Relaxed structures: Fm-3m Pt(111) on P6/mmm ThNi2(10-10)

9 cells of Pt(111) on 4 of ThNi2(10-10), with [1-10] along [1-210]; the film is strained by +4.0% and −2.6% in the plane and −0.8% along its normal. The learned potential PET-MAD placed the film on the substrate, for up to three pairs of terminations. DFT then relaxed up to 6 Å on each side of the interface, with the rest of the substrate held and the rest of the film rigid, and the same atoms of each slab alone.

The interface (32 Ni, 54 Pt and 16 Th atoms), relaxed in r2SCAN+rVV10:
102
Lattice="0 8.1315 0 -7.5175 -4.0658 0 0 0 40.32" pbc="T T F"
Ni -5.649 -0.032 7.313
Ni -1.891 -0.032 7.313
Ni -5.649 4.034 7.313
Ni -1.891 4.034 7.313
Th -7.516 -2.05 8.363
Th -7.516 2.016 8.363
Th -3.757 2.016 8.363
Th -3.757 6.081 8.363
Ni -5.636 -0.008 9.569
Ni -1.877 -0.008 9.569
Ni -5.636 4.058 9.569
Ni -1.877 4.058 9.569
Ni -5.637 -2.039 10.69
Ni -5.637 2.027 10.69
Ni -1.878 2.027 10.69
Ni -1.878 6.093 10.69
Th -3.759 -0.003 11.905
Th -3.759 4.063 11.905
Th -0.001 4.063 11.905
Th -0.001 8.129 11.905
Ni -5.638 -2.033 13.027
Ni -5.638 2.033 13.027
Ni -1.879 2.033 13.027
Ni -1.879 6.099 13.027
Ni -5.638 0 14.201
Ni -1.879 0 14.201
Ni -5.638 4.066 14.201
Ni -1.879 4.066 14.201
Th -7.514 2.029 15.369
Th -0.004 2.028 15.364
Th -3.758 6.095 15.352
Th -3.758 2.028 15.452
Ni -5.683 0.053 16.509
Ni -1.833 0.052 16.519
Ni -5.686 3.99 16.518
Ni -1.831 4.006 16.508
Ni -5.72 -2.041 17.491
Ni -1.792 6.089 17.506
Ni -5.71 2.014 17.715
Ni -1.813 2.037 17.698
Th -3.762 -0.189 18.941
Th -3.754 4.223 18.936
Th -7.515 -0.014 19.208
Th -0.003 8.118 19.232
Ni -5.672 -2.056 19.759
Ni -1.861 6.092 19.775
Ni -4.968 2.034 19.878
Ni -2.519 1.992 19.87
Pt -3.766 6.081 21.549
Pt -6.2 -0.663 21.753
Pt -1.335 -0.665 21.777
Pt -3.795 0.678 21.773
Pt -6.471 2.018 21.753
Pt -1.06 2.008 21.776
Pt -3.727 3.356 21.761
Pt -6.176 4.679 21.761
Pt -1.311 4.696 21.754
Pt -5.367 -2.048 24.07
Pt -2.947 -0.685 24.061
Pt -0.353 0.648 24.062
Pt -5.417 0.673 24.065
Pt -2.848 2.015 24.061
Pt -5.387 3.356 24.061
Pt -0.371 3.383 24.062
Pt -2.926 4.732 24.051
Pt -0.426 6.085 24.071
Pt -7.001 -2.045 26.306
Pt -4.502 -0.683 26.325
Pt -7.007 0.668 26.31
Pt -1.98 0.66 26.307
Pt -4.485 2.02 26.307
Pt -7 3.372 26.309
Pt -1.985 3.38 26.31
Pt -4.494 4.728 26.318
Pt -2.002 6.091 26.304
Pt -6.076 -0.653 28.534
Pt -3.571 0.702 28.534
Pt -6.076 2.057 28.534
Pt -1.065 2.057 28.534
Pt -3.571 3.413 28.534
Pt -6.076 4.768 28.534
Pt -1.065 4.768 28.534
Pt -3.571 6.123 28.534
Pt -1.065 7.478 28.534
Pt -5.218 -2.007 30.759
Pt -2.712 -0.652 30.759
Pt -5.218 0.704 30.759
Pt -0.206 0.704 30.759
Pt -2.712 2.059 30.759
Pt -5.218 3.414 30.759
Pt -0.206 3.414 30.759
Pt -2.712 4.769 30.759
Pt -0.206 6.125 30.759
Pt -6.872 -2.003 33.026
Pt -4.367 -0.648 33.026
Pt -6.872 0.707 33.026
Pt -1.861 0.707 33.026
Pt -4.367 2.063 33.026
Pt -6.872 3.418 33.026
Pt -1.861 3.418 33.026
Pt -4.367 4.773 33.026
Pt -1.861 6.128 33.026

The strained slab of Fm-3m Pt(111) alone (54 Pt atoms), relaxed in r2SCAN+rVV10:
54
Lattice="0 8.1315 0 -7.5175 -4.0658 0 0 0 25.6" pbc="T T F"
Pt -6.408 -0.805 7.204
Pt -3.902 0.551 7.204
Pt -6.408 1.906 7.205
Pt -1.396 1.906 7.204
Pt -3.902 3.261 7.204
Pt -6.408 4.616 7.204
Pt -1.396 4.616 7.205
Pt -3.902 5.971 7.205
Pt -1.396 7.327 7.204
Pt -5.457 -2.12 9.475
Pt -2.951 -0.764 9.475
Pt -5.457 0.591 9.475
Pt -0.445 0.591 9.475
Pt -2.951 1.946 9.475
Pt -5.457 3.301 9.475
Pt -0.445 3.301 9.475
Pt -2.951 4.657 9.475
Pt -0.445 6.012 9.475
Pt -7.051 -2.092 11.692
Pt -4.545 -0.737 11.692
Pt -7.051 0.618 11.692
Pt -2.039 0.618 11.692
Pt -4.545 1.974 11.692
Pt -7.051 3.329 11.692
Pt -2.039 3.329 11.692
Pt -4.545 4.684 11.692
Pt -2.039 6.039 11.692
Pt -6.159 -0.698 13.911
Pt -3.653 0.657 13.911
Pt -6.159 2.012 13.911
Pt -1.148 2.012 13.911
Pt -3.653 3.368 13.911
Pt -6.159 4.723 13.911
Pt -1.148 4.723 13.911
Pt -3.653 6.078 13.911
Pt -1.148 7.433 13.911
Pt -5.301 -2.052 16.137
Pt -2.795 -0.697 16.137
Pt -5.301 0.659 16.137
Pt -0.289 0.659 16.137
Pt -2.795 2.014 16.137
Pt -5.301 3.369 16.137
Pt -0.289 3.369 16.137
Pt -2.795 4.724 16.137
Pt -0.289 6.08 16.137
Pt -6.955 -2.048 18.404
Pt -4.45 -0.693 18.404
Pt -6.955 0.663 18.404
Pt -1.944 0.663 18.404
Pt -4.45 2.018 18.404
Pt -6.955 3.373 18.404
Pt -1.944 3.373 18.404
Pt -4.45 4.728 18.404
Pt -1.944 6.084 18.404

The interface (32 Ni, 54 Pt and 16 Th atoms), relaxed in r2SCAN+rVV10:
102
Lattice="0 8.1315 0 -7.5175 -4.0658 0 0 0 40.32" pbc="T T F"
Ni -5.62 -2.041 7.21
Ni -5.62 2.024 7.21
Ni -1.862 2.024 7.21
Ni -1.862 6.09 7.21
Ni -5.641 -0.01 8.184
Ni -1.883 -0.01 8.184
Ni -5.641 4.056 8.184
Ni -1.883 4.056 8.184
Th -7.514 -2.04 9.196
Th -7.514 2.026 9.196
Th -3.755 2.026 9.196
Th -3.755 6.092 9.196
Ni -5.639 -0.007 10.497
Ni -1.88 -0.007 10.497
Ni -5.639 4.059 10.497
Ni -1.88 4.059 10.497
Ni -5.639 -2.039 11.6
Ni -5.639 2.027 11.6
Ni -1.88 2.027 11.6
Ni -1.88 6.093 11.6
Th -3.759 0 12.744
Th 0 0 12.744
Th -3.759 4.066 12.744
Th 0 4.066 12.744
Ni -5.638 -2.033 13.918
Ni -5.638 2.033 13.918
Ni -1.879 2.033 13.918
Ni -1.879 6.099 13.918
Ni -1.882 0.001 15.021
Ni -1.883 4.065 15.044
Ni -5.641 0.001 15.142
Ni -5.641 4.066 15.138
Th -7.493 -2.014 16.259
Th -3.791 -2.038 16.268
Th -7.487 2.026 16.259
Th -3.796 2.042 16.272
Ni -1.893 0.011 17.327
Ni -1.885 4.069 17.353
Ni -5.618 -0.027 17.527
Ni -5.643 4.109 17.514
Ni -1.883 2.06 18.716
Ni -1.893 6.083 18.703
Ni -5.632 2.037 19.196
Ni -5.637 -2.023 19.295
Th -3.643 0.003 19.509
Th -0.099 -0.001 19.451
Th -3.752 4.064 19.545
Th -0.015 4.087 19.542
Pt -1.888 2.69 21.441
Pt -1.904 5.464 21.44
Pt -6.867 -2.656 21.719
Pt -4.451 1.398 21.746
Pt -6.862 2.66 21.714
Pt -4.458 -1.394 21.757
Pt -1.837 0.007 21.838
Pt -6.84 -0.002 22.119
Pt -4.489 4.062 22.105
Pt -3.566 0.015 24.09
Pt -1.046 1.399 24.059
Pt -1.15 4.082 24.051
Pt -3.508 5.462 24.139
Pt -1.042 6.766 24.073
Pt -6.021 -1.367 24.246
Pt -6.018 1.397 24.227
Pt -3.512 2.7 24.154
Pt -6.178 4.084 24.203
Pt -5.14 -2.711 26.419
Pt -2.643 -1.338 26.368
Pt -5.133 0.012 26.432
Pt -0.175 0.014 26.411
Pt -2.644 1.362 26.364
Pt -5.147 2.734 26.422
Pt -0.176 2.723 26.38
Pt -2.633 4.08 26.396
Pt -0.169 5.425 26.376
Pt -6.745 -2.679 28.622
Pt -4.239 -1.323 28.622
Pt -6.745 0.032 28.622
Pt -1.733 0.032 28.622
Pt -4.239 1.387 28.622
Pt -6.745 2.742 28.622
Pt -1.733 2.742 28.622
Pt -4.239 4.098 28.622
Pt -1.733 5.453 28.622
Pt -5.887 -1.322 30.848
Pt -3.381 0.033 30.848
Pt -5.887 1.389 30.848
Pt -0.875 1.389 30.848
Pt -3.381 2.744 30.848
Pt -5.887 4.099 30.848
Pt -0.875 4.099 30.848
Pt -3.381 5.454 30.848
Pt -0.875 6.81 30.848
Pt -5.035 -2.673 33.114
Pt -2.53 -1.318 33.114
Pt -5.035 0.037 33.114
Pt -0.024 0.037 33.114
Pt -2.53 1.392 33.114
Pt -5.035 2.748 33.114
Pt -0.024 2.748 33.114
Pt -2.53 4.103 33.114
Pt -0.024 5.458 33.114

The slab of P6/mmm ThNi2(10-10) alone (32 Ni and 16 Th atoms), relaxed in r2SCAN+rVV10:
48
Lattice="0 8.1315 0 -7.5175 -4.0658 0 0 0 25.6" pbc="T T F"
Ni -5.62 -2.041 6.674
Ni -5.62 2.024 6.674
Ni -1.862 2.024 6.674
Ni -1.862 6.09 6.674
Ni -5.641 -0.01 7.647
Ni -1.883 -0.01 7.647
Ni -5.641 4.056 7.647
Ni -1.883 4.056 7.647
Th -7.514 -2.04 8.659
Th -7.514 2.026 8.659
Th -3.755 2.026 8.659
Th -3.755 6.092 8.659
Ni -5.639 -0.007 9.961
Ni -1.88 -0.007 9.961
Ni -5.639 4.059 9.961
Ni -1.88 4.059 9.961
Ni -5.639 -2.039 11.063
Ni -5.639 2.027 11.063
Ni -1.88 2.027 11.063
Ni -1.88 6.093 11.063
Th -3.759 0 12.207
Th 0 0 12.207
Th -3.759 4.066 12.207
Th 0 4.066 12.207
Ni -5.638 -2.033 13.381
Ni -5.638 2.033 13.381
Ni -1.879 2.033 13.381
Ni -1.879 6.099 13.381
Ni -5.637 0 14.561
Ni -1.878 0 14.561
Ni -5.637 4.066 14.561
Ni -1.878 4.066 14.561
Th -7.516 -2.028 15.739
Th -3.757 -2.028 15.739
Th -7.516 2.038 15.739
Th -3.757 2.038 15.739
Ni -5.635 0.008 16.945
Ni -1.876 0.008 16.946
Ni -5.635 4.074 16.945
Ni -1.876 4.075 16.945
Ni -5.634 -2.025 18.448
Ni -5.634 2.041 18.448
Ni -1.875 2.041 18.447
Ni -1.875 6.107 18.448
Th -7.513 -4.058 18.957
Th -7.513 0.008 18.957
Th -3.755 0.007 18.958
Th -3.754 4.073 18.957

The interface (32 Ni, 54 Pt and 16 Th atoms), relaxed in r2SCAN+rVV10:
102
Lattice="0 8.1315 0 -7.5175 -4.0658 0 0 0 38.4" pbc="T T F"
Th -7.51 0.002 6.588
Th -3.751 0.002 6.588
Th -7.51 4.068 6.588
Th -3.751 4.068 6.588
Ni -5.636 -2.04 7.237
Ni -5.636 2.026 7.237
Ni -1.878 2.026 7.237
Ni -1.878 6.092 7.237
Ni -5.634 -0.007 8.619
Ni -1.876 -0.007 8.619
Ni -5.634 4.058 8.619
Ni -1.876 4.058 8.619
Th -3.762 2.029 9.862
Th -0.003 2.029 9.862
Th -3.762 6.095 9.862
Th -0.003 6.095 9.862
Ni -5.642 -0.001 10.974
Ni -1.883 -0.001 10.974
Ni -5.642 4.065 10.974
Ni -1.883 4.065 10.974
Ni -5.638 -2.033 12.133
Ni -5.638 2.033 12.133
Ni -1.879 2.033 12.133
Ni -1.879 6.099 12.133
Th -3.759 0 13.306
Th 0 0 13.306
Th -3.759 4.066 13.306
Th 0 4.066 13.306
Ni -5.774 -1.933 14.489
Ni -5.79 1.926 14.484
Ni -1.744 1.918 14.492
Ni -1.727 6.211 14.488
Ni -5.75 4.052 15.44
Ni -1.761 4.073 15.423
Ni -5.865 -0.003 15.857
Ni -1.661 -0.003 15.883
Th -3.754 -1.923 16.474
Th -3.76 1.914 16.475
Th -0.011 2.013 17.65
Ni -2.032 4.048 17.649
Th -0.007 6.106 17.648
Ni -5.439 4.074 17.665
Ni -5.577 0.006 18.219
Ni -2.001 -0.024 18.262
Ni -4.932 -2.133 18.821
Ni -4.918 2.151 18.818
Ni -2.609 2.162 18.817
Ni -2.623 5.926 18.817
Pt -3.813 -0.003 20.138
Pt -6.222 4.061 20.093
Pt -1.326 4.051 20.125
Pt -6.411 1.306 20.541
Pt -1.152 1.283 20.529
Pt -1.166 6.815 20.53
Pt -6.41 -1.311 20.565
Pt -3.778 2.751 20.861
Pt -3.807 5.385 20.863
Pt -5.33 -0.007 22.787
Pt -0.361 -0.009 22.802
Pt -0.442 2.725 22.795
Pt -0.412 5.386 22.799
Pt -5.513 -2.717 22.872
Pt -2.86 -1.326 22.863
Pt -2.874 1.317 22.871
Pt -5.49 2.704 22.857
Pt -2.851 4.074 22.961
Pt -7.048 -2.729 25.101
Pt -4.52 -1.377 25.089
Pt -7.013 -0.02 25.055
Pt -2.018 -0.014 25.093
Pt -4.528 1.339 25.105
Pt -7.043 2.694 25.09
Pt -1.999 2.691 25.118
Pt -4.549 4.047 25.106
Pt -1.987 5.412 25.126
Pt -6.123 -1.356 27.326
Pt -3.617 -0.001 27.326
Pt -6.123 1.355 27.326
Pt -1.111 1.354 27.326
Pt -3.617 2.71 27.326
Pt -6.123 4.065 27.326
Pt -1.111 4.065 27.326
Pt -3.617 5.42 27.326
Pt -1.111 6.776 27.326
Pt -5.265 -2.71 29.551
Pt -2.759 -1.354 29.551
Pt -5.265 0.001 29.551
Pt -0.253 0.001 29.551
Pt -2.759 1.356 29.551
Pt -5.265 2.711 29.551
Pt -0.253 2.711 29.551
Pt -2.759 4.067 29.551
Pt -0.253 5.422 29.551
Pt -6.919 -2.706 31.818
Pt -4.413 -1.351 31.818
Pt -6.919 0.005 31.818
Pt -1.908 0.005 31.818
Pt -4.413 1.36 31.818
Pt -6.919 2.715 31.818
Pt -1.908 2.715 31.818
Pt -4.413 4.07 31.818
Pt -1.908 5.426 31.818
